Relaxed structures from a DFT study of Te on Si's site at the quadruple Shockley stacking fault (4,4) on (0001) in SiC (P63mc)

They can include metastable forms and reference structures, such as a clean host or a free molecule. Learned potentials proposed many of the starting structures, and made any amorphous part.

A guest at one site (C144Si143Te), relaxed in r2SCAN:
288
Lattice="9.233 -5.3307 0 0 10.6614 0 0 0 30.2151" pbc="T T T"
Si 7.656 -2.588 0.03
Si 3.161 -0.009 0.03
Si 6.154 0 0.003
Si 9.231 0.004 0.008
Si 7.644 2.595 0.03
Si 1.573 2.742 0.03
Si 4.611 2.662 0.008
Si 3.077 5.33 0.003
Si 6.069 5.323 0.03
Si 1.586 7.925 0.03
Si 4.618 7.993 0.008
C 7.683 -2.657 1.912
C 3.089 0.003 1.912
C 6.154 -0.001 1.905
C 9.231 -0.004 1.906
C 1.547 2.674 1.912
C 4.618 2.666 1.906
C 7.69 2.652 1.912
C 3.076 5.33 1.905
C 6.141 5.334 1.912
C 9.232 5.33 1.913
C 1.54 7.982 1.912
C 4.612 7.997 1.906
Si 9.231 -3.542 2.518
Si 4.621 -0.891 2.537
Si 7.691 -0.883 2.537
Si 3.082 1.78 2.536
Si 6.149 1.772 2.537
Si 9.231 1.77 2.536
Si 1.539 4.448 2.537
Si 4.609 4.44 2.537
Si 7.682 4.435 2.518
Si 3.081 7.102 2.537
Si 6.148 7.11 2.536
Si 1.548 9.766 2.518
C 9.232 -3.554 4.41
C 4.617 -0.89 4.422
C 7.692 -0.887 4.422
C 3.077 1.777 4.421
C 6.152 1.775 4.422
C 9.232 1.775 4.421
C 1.538 4.444 4.422
C 4.613 4.441 4.422
C 7.692 4.441 4.41
C 3.078 7.106 4.422
C 6.153 7.108 4.421
C 1.538 9.772 4.41
Si 9.232 -1.777 5.05
Si 1.537 0.888 5.046
Si 6.153 3.553 5.05
Si 9.232 3.554 5.046
Si 7.693 6.218 5.046
Si 3.077 8.884 5.05
Si 6.155 -1.777 5.054
Si 4.615 0.887 5.054
Si 7.692 0.889 5.054
Si 3.076 3.553 5.054
Si 1.538 6.219 5.054
Si 4.616 6.218 5.054
C 6.154 -1.777 6.945
C 9.232 -1.778 6.943
C 1.537 0.888 6.939
C 4.615 0.888 6.945
C 7.693 0.888 6.945
C 3.076 3.553 6.945
C 6.155 3.554 6.943
C 9.232 3.554 6.94
C 1.538 6.219 6.945
C 4.615 6.218 6.945
C 7.693 6.218 6.939
C 3.076 8.884 6.943
Si 9.232 -3.555 7.567
Si 4.615 -0.889 7.57
Si 7.693 -0.889 7.57
Si 3.076 1.776 7.569
Si 6.154 1.777 7.57
Si 9.232 1.777 7.569
Si 1.537 4.442 7.57
Si 4.615 4.442 7.57
Si 7.693 4.442 7.567
Si 3.076 7.107 7.57
Si 6.155 7.107 7.569
Si 1.537 9.773 7.567
C 9.232 -3.554 9.454
C 4.615 -0.889 9.456
C 7.693 -0.889 9.456
C 3.076 1.776 9.455
C 6.154 1.777 9.456
C 9.232 1.777 9.455
C 1.537 4.442 9.456
C 4.615 4.441 9.456
C 7.693 4.442 9.454
C 3.077 7.107 9.456
C 6.155 7.107 9.455
C 1.537 9.773 9.454
Si 7.693 -2.666 10.083
Si 3.076 -0.001 10.083
Si 6.154 0 10.083
Si 9.232 0 10.083
Si 1.537 2.665 10.083
Si 4.615 2.665 10.083
Si 7.693 2.665 10.083
Si 3.077 5.33 10.083
Si 6.154 5.33 10.083
Si 9.232 5.33 10.082
Si 1.538 7.996 10.083
Si 4.616 7.995 10.083
C 7.693 -2.666 11.97
C 3.076 -0.001 11.97
C 6.154 0 11.97
C 9.232 0 11.97
C 1.538 2.665 11.97
C 4.615 2.665 11.97
C 7.693 2.665 11.97
C 3.077 5.33 11.97
C 6.154 5.33 11.97
C 9.232 5.33 11.97
C 1.538 7.996 11.97
C 4.616 7.995 11.97
Si 6.154 -1.777 12.597
Si 9.232 -1.777 12.597
Si 1.538 0.888 12.597
Si 4.615 0.888 12.597
Si 7.693 0.888 12.597
Si 3.076 3.553 12.597
Si 6.154 3.553 12.597
Si 9.232 3.553 12.597
Si 1.538 6.219 12.597
Si 4.616 6.219 12.597
Si 7.693 6.219 12.597
Si 3.077 8.884 12.597
C 6.154 -1.777 14.483
C 9.232 -1.777 14.483
C 1.538 0.888 14.483
C 4.615 0.888 14.483
C 7.693 0.888 14.483
C 3.076 3.553 14.483
C 6.154 3.553 14.483
C 9.232 3.553 14.483
C 1.538 6.219 14.483
C 4.615 6.219 14.483
C 7.693 6.219 14.483
C 3.076 8.884 14.483
Si 9.232 -3.554 15.115
Si 4.615 -0.889 15.115
Si 7.693 -0.889 15.115
Si 3.076 1.776 15.115
Si 6.154 1.776 15.115
Si 9.232 1.777 15.115
Si 1.538 4.442 15.115
Si 4.615 4.442 15.115
Si 7.693 4.442 15.115
Si 3.077 7.107 15.115
Si 6.154 7.107 15.115
Si 1.538 9.772 15.115
C 9.232 -3.554 17.008
C 4.615 -0.889 17.007
C 7.693 -0.889 17.007
C 3.076 1.776 17.007
C 6.154 1.776 17.007
C 9.232 1.777 17.007
C 1.537 4.442 17.007
C 4.615 4.441 17.007
C 7.693 4.442 17.008
C 3.077 7.107 17.007
C 6.154 7.107 17.007
C 1.537 9.772 17.008
Si 6.154 -1.778 17.633
Si 9.232 -1.777 17.633
Si 1.537 0.888 17.633
Si 4.615 0.888 17.633
Si 7.693 0.888 17.633
Si 3.076 3.553 17.633
Si 6.154 3.553 17.633
Si 9.232 3.553 17.633
Si 1.537 6.219 17.633
Si 4.616 6.218 17.633
Si 7.693 6.218 17.633
Si 3.076 8.884 17.633
C 6.154 -1.778 19.519
C 9.232 -1.778 19.519
C 1.537 0.888 19.521
C 4.614 0.888 19.519
C 7.693 0.888 19.519
C 3.076 3.553 19.519
C 6.154 3.553 19.519
C 9.232 3.554 19.521
C 1.537 6.219 19.519
C 4.616 6.218 19.519
C 7.693 6.218 19.521
C 3.076 8.884 19.519
Si 7.693 -2.666 20.148
Si 3.076 -0.001 20.148
Si 6.154 -0.001 20.145
Si 9.232 0 20.146
Si 1.537 2.665 20.148
Si 4.615 2.665 20.146
Si 7.693 2.665 20.148
Si 3.076 5.33 20.145
Si 6.154 5.33 20.148
Si 9.232 5.33 20.15
Si 1.537 7.996 20.148
Si 4.615 7.995 20.146
C 7.693 -2.666 22.035
C 3.076 -0.001 22.035
C 6.154 -0.001 22.03
C 9.231 -0.001 22.032
C 1.537 2.665 22.035
C 4.615 2.664 22.032
C 7.692 2.665 22.035
C 3.076 5.33 22.03
C 6.154 5.329 22.035
C 9.231 5.33 22.039
C 1.537 7.996 22.035
C 4.615 7.995 22.032
Si 9.231 -3.554 22.666
Si 4.616 -0.889 22.659
Si 7.692 -0.888 22.659
Si 3.076 1.776 22.66
Si 6.153 1.775 22.659
Si 9.231 1.776 22.66
Si 1.538 4.443 22.659
Si 4.613 4.442 22.659
Si 7.692 4.441 22.666
Si 3.077 7.106 22.659
Si 6.153 7.107 22.66
Si 1.537 9.772 22.666
C 4.618 -0.889 24.544
C 7.691 -0.886 24.544
C 3.077 1.777 24.546
C 6.152 1.773 24.544
C 9.231 1.775 24.546
C 1.539 4.444 24.544
C 4.611 4.441 24.544
C 3.078 7.104 24.544
C 6.153 7.107 24.546
C 9.231 -3.553 24.556
C 7.691 4.441 24.556
C 1.539 9.771 24.557
Si 6.156 -1.778 25.179
Si 9.231 -1.768 25.176
Si 1.542 0.89 25.186
Si 4.613 0.886 25.179
Si 7.692 0.89 25.179
Si 6.145 3.548 25.175
Si 9.231 3.548 25.186
Si 3.074 3.553 25.179
Si 1.538 6.221 25.179
Si 4.616 6.217 25.179
Si 7.688 6.221 25.186
Si 3.084 8.879 25.176
C 6.16 -1.778 27.074
C 9.231 -1.757 27.059
C 1.549 0.894 27.083
C 4.611 0.883 27.074
C 7.69 0.893 27.074
C 6.136 3.543 27.059
C 9.231 3.539 27.083
C 3.07 3.553 27.074
C 1.54 6.224 27.074
C 4.618 6.213 27.074
C 7.681 6.225 27.083
C 3.094 8.873 27.059
Si 9.231 -3.538 27.684
Si 4.623 -0.894 27.696
Si 7.692 -0.88 27.696
Si 3.079 1.778 27.702
Si 6.146 1.771 27.696
Si 9.231 1.772 27.702
Si 4.606 4.437 27.696
Si 7.678 4.433 27.683
Si 1.538 4.451 27.696
Si 3.084 7.102 27.696
Si 6.15 7.109 27.702
Si 1.552 9.764 27.684
C 9.23 -3.25 29.581
C 4.658 -0.901 29.586
C 7.681 -0.845 29.586
C 6.122 1.745 29.586
C 3.066 1.771 29.599
C 9.231 1.786 29.599
C 7.431 4.29 29.581
C 4.572 4.429 29.586
C 1.548 4.485 29.586
C 3.108 7.075 29.586
C 6.163 7.102 29.599
C 1.8 9.619 29.581
Te 9.232 -5.331 29.864

A guest at one site (C144Si143Te), relaxed in r2SCAN:
288
Lattice="9.233 -5.3307 0 0 10.6614 0 0 0 30.2151" pbc="T T T"
Si 7.693 -2.677 0.014
Si 6.179 -0.011 0.003
Si 1.541 2.654 0.014
Si 4.616 2.662 0.004
Si 7.688 2.66 -0.003
Si 3.055 5.32 0.003
Si 1.546 7.99 -0.003
Si 4.618 7.993 0.003
Te 0.001 10.298 0.108
C 4.62 -2.655 1.903
C 7.695 -2.651 1.914
C 3.082 0.01 1.896
C 6.16 0.013 1.904
C 1.539 2.68 1.914
C 4.614 2.675 1.903
C 7.685 2.692 1.904
C 0 5.348 1.898
C 3.074 5.343 1.904
C 6.152 5.341 1.896
C 1.548 8.022 1.904
C 0 0.07 2.17
Si 6.155 -3.542 2.533
Si 4.623 -0.879 2.53
Si 7.696 -0.868 2.532
Si 3.078 1.788 2.533
Si 6.151 1.79 2.532
Si 1.538 4.462 2.532
Si 4.61 4.451 2.53
Si 0 7.131 2.521
Si 3.083 7.12 2.532
Si 1.574 -0.881 2.602
Si 0 1.853 2.605
Si 7.659 4.45 2.603
C 6.157 -3.541 4.423
C 4.619 -0.876 4.421
C 7.696 -0.869 4.424
C 3.077 1.79 4.423
C 6.152 1.791 4.424
C 1.537 4.461 4.424
C 4.615 4.455 4.422
C 0 7.127 4.416
C 3.082 7.122 4.424
C 1.554 -0.877 4.466
C 0 1.821 4.476
C 7.679 4.454 4.466
Si 7.692 -4.419 5.075
Si 3.091 -1.769 5.073
Si 6.159 -1.761 5.055
Si 1.541 0.912 5.075
Si 4.616 0.9 5.056
Si 7.693 0.907 5.053
Si 0 3.588 5.082
Si 3.075 3.569 5.055
Si 6.143 3.562 5.074
Si 1.541 6.237 5.053
Si 4.617 6.231 5.056
Si 0 8.895 5.07
C 6.158 -1.764 6.949
C 4.616 0.899 6.95
C 7.694 0.904 6.948
C 3.076 3.567 6.949
C 1.54 6.235 6.948
C 4.618 6.23 6.95
C 7.694 -4.427 6.962
C 3.084 -1.767 6.96
C 1.54 0.903 6.962
C 0 3.578 6.967
C 6.15 3.564 6.96
C 0 8.897 6.957
Si 6.154 -3.54 7.578
Si 1.541 -0.877 7.58
Si 4.62 -0.877 7.579
Si 7.693 -0.871 7.58
Si 0 1.794 7.581
Si 3.079 1.79 7.578
Si 6.154 1.787 7.578
Si 1.541 4.459 7.58
Si 4.614 4.454 7.579
Si 7.692 4.454 7.58
Si 0 7.119 7.577
Si 3.08 7.118 7.578
C 6.154 -3.544 9.463
C 1.54 -0.879 9.464
C 4.618 -0.879 9.464
C 7.693 -0.877 9.465
C 0 1.788 9.465
C 3.079 1.787 9.463
C 6.155 1.785 9.463
C 1.541 4.453 9.465
C 4.616 4.452 9.464
C 7.694 4.451 9.464
C 0 7.116 9.462
C 3.078 7.116 9.463
Si 4.616 -2.656 10.089
Si 7.694 -2.656 10.089
Si 0 0.009 10.089
Si 3.079 0.009 10.089
Si 6.155 0.009 10.091
Si 1.54 2.675 10.089
Si 4.617 2.674 10.089
Si 7.694 2.673 10.089
Si 0 5.339 10.089
Si 3.078 5.34 10.091
Si 6.155 5.34 10.089
Si 1.539 8.004 10.089
C 4.617 -2.659 11.975
C 7.694 -2.659 11.975
C 0 0.006 11.974
C 3.078 0.006 11.974
C 6.155 0.006 11.976
C 1.54 2.671 11.975
C 4.617 2.671 11.975
C 7.695 2.671 11.974
C 0 5.336 11.975
C 3.078 5.337 11.976
C 6.155 5.337 11.974
C 1.539 8.001 11.974
Si 7.694 -4.437 12.599
Si 3.078 -1.772 12.6
Si 6.155 -1.772 12.6
Si 1.539 0.894 12.599
Si 4.617 0.894 12.6
Si 7.694 0.893 12.6
Si 0 3.559 12.6
Si 3.078 3.559 12.6
Si 6.156 3.559 12.6
Si 1.539 6.224 12.6
Si 4.617 6.224 12.6
Si 0 8.889 12.599
C 7.695 -4.44 14.484
C 3.078 -1.775 14.484
C 6.156 -1.775 14.485
C 1.539 0.89 14.484
C 4.617 0.89 14.485
C 7.695 0.89 14.485
C 0 3.556 14.485
C 3.078 3.556 14.485
C 6.156 3.556 14.484
C 1.539 6.221 14.485
C 4.617 6.221 14.485
C 0 8.886 14.484
Si 6.156 -3.553 15.115
Si 1.539 -0.887 15.115
Si 4.617 -0.887 15.115
Si 7.695 -0.887 15.115
Si 0 1.778 15.115
Si 3.078 1.778 15.115
Si 6.156 1.778 15.115
Si 1.539 4.443 15.115
Si 4.617 4.443 15.115
Si 7.695 4.444 15.115
Si 0 7.109 15.115
Si 3.078 7.109 15.115
C 4.617 -0.891 17.005
C 7.695 -0.891 17.005
C 0 1.775 17.006
C 3.078 1.774 17.005
C 6.156 1.775 17.005
C 1.539 4.44 17.005
C 4.617 4.44 17.005
C 7.695 4.44 17.005
C 0 7.106 17.005
C 3.078 7.105 17.005
C 6.156 7.105 17.005
C 1.539 9.771 17.005
Si 6.156 -1.78 17.628
Si 1.539 0.886 17.629
Si 4.617 0.885 17.628
Si 7.695 0.886 17.628
Si 0 3.551 17.629
Si 3.078 3.551 17.628
Si 6.156 3.551 17.629
Si 1.539 6.217 17.628
Si 4.617 6.216 17.628
Si 7.695 6.216 17.629
Si 0 8.882 17.629
Si 3.078 8.882 17.629
C 6.156 -1.784 19.512
C 1.539 0.883 19.514
C 4.617 0.882 19.513
C 7.695 0.883 19.513
C 0 3.548 19.515
C 3.078 3.547 19.512
C 6.156 3.548 19.514
C 1.539 6.213 19.513
C 4.617 6.213 19.513
C 7.695 6.213 19.514
C 0 8.879 19.514
C 3.078 8.878 19.514
Si 7.694 -2.672 20.14
Si 3.078 -0.007 20.14
Si 6.157 -0.008 20.137
Si 1.54 2.659 20.14
Si 4.617 2.658 20.138
Si 7.695 2.659 20.14
Si 0.001 5.324 20.141
Si 3.077 5.323 20.137
Si 6.156 5.324 20.14
Si 1.539 7.989 20.14
Si 4.617 7.989 20.138
Si 0.001 10.655 20.14
C 7.694 -2.674 22.026
C 3.079 -0.009 22.026
C 6.158 -0.012 22.02
C 1.54 2.656 22.026
C 4.618 2.655 22.023
C 7.695 2.655 22.026
C 0.001 5.321 22.027
C 3.076 5.319 22.02
C 6.155 5.321 22.026
C 1.539 7.986 22.026
C 4.616 7.986 22.023
C 0.001 10.652 22.026
Si 4.62 -0.898 22.647
Si 0.001 1.768 22.649
Si 6.156 1.762 22.646
Si 4.614 4.433 22.647
Si 3.078 7.093 22.646
Si 7.695 -0.899 22.653
Si 3.08 1.768 22.65
Si 1.539 4.432 22.653
Si 7.694 4.432 22.651
Si 0.001 7.098 22.653
Si 6.154 7.098 22.65
Si 1.54 9.763 22.651
C 4.624 -0.901 24.53
C 7.697 -0.901 24.54
C 0.001 1.766 24.533
C 3.08 1.766 24.536
C 6.154 1.755 24.527
C 1.538 4.43 24.54
C 4.61 4.43 24.53
C 7.69 4.429 24.538
C 0.001 7.095 24.541
C 3.08 7.086 24.527
C 6.154 7.097 24.536
C 1.544 9.759 24.538
Si 6.14 3.529 25.148
Si 3.094 8.86 25.148
Si 6.159 -1.789 25.171
Si 1.541 0.881 25.16
Si 4.616 0.873 25.169
Si 7.693 0.875 25.172
Si 0.001 3.541 25.173
Si 3.075 3.542 25.171
Si 1.541 6.206 25.172
Si 4.618 6.203 25.169
Si 7.693 6.212 25.16
Si 0.001 8.872 25.166
C 1.544 0.883 27.05
C 6.123 3.517 27.022
C 7.69 6.214 27.05
C 3.111 8.847 27.023
C 6.164 -1.79 27.065
C 4.613 0.869 27.065
C 7.693 0.875 27.066
C 0.001 3.536 27.07
C 3.071 3.541 27.065
C 1.541 6.206 27.066
C 4.621 6.2 27.065
C 0.001 8.882 27.067
Si 1.594 -0.902 27.608
Si 7.64 4.429 27.608
Si 4.626 -0.906 27.69
Si 7.699 -0.902 27.697
Si 0.001 1.753 27.686
Si 3.079 1.765 27.693
Si 6.15 1.757 27.691
Si 1.535 4.429 27.697
Si 4.608 4.424 27.69
Si 0.001 7.096 27.688
Si 3.085 7.088 27.691
Si 6.155 7.095 27.693
C 1.812 -0.943 29.431
C 7.422 4.388 29.431
C 6.15 -3.552 29.587
C 4.67 -0.902 29.584
C 7.708 -0.902 29.588
C 0 1.776 29.58
C 3.084 1.779 29.587
C 6.147 1.754 29.585
C 1.526 4.429 29.588
C 4.564 4.428 29.584
C 0.001 7.1 29.568
C 3.088 7.085 29.584
Si 3.169 0.014 30.201
Si 0.001 5.327 30.211
Si 6.065 5.344 30.201
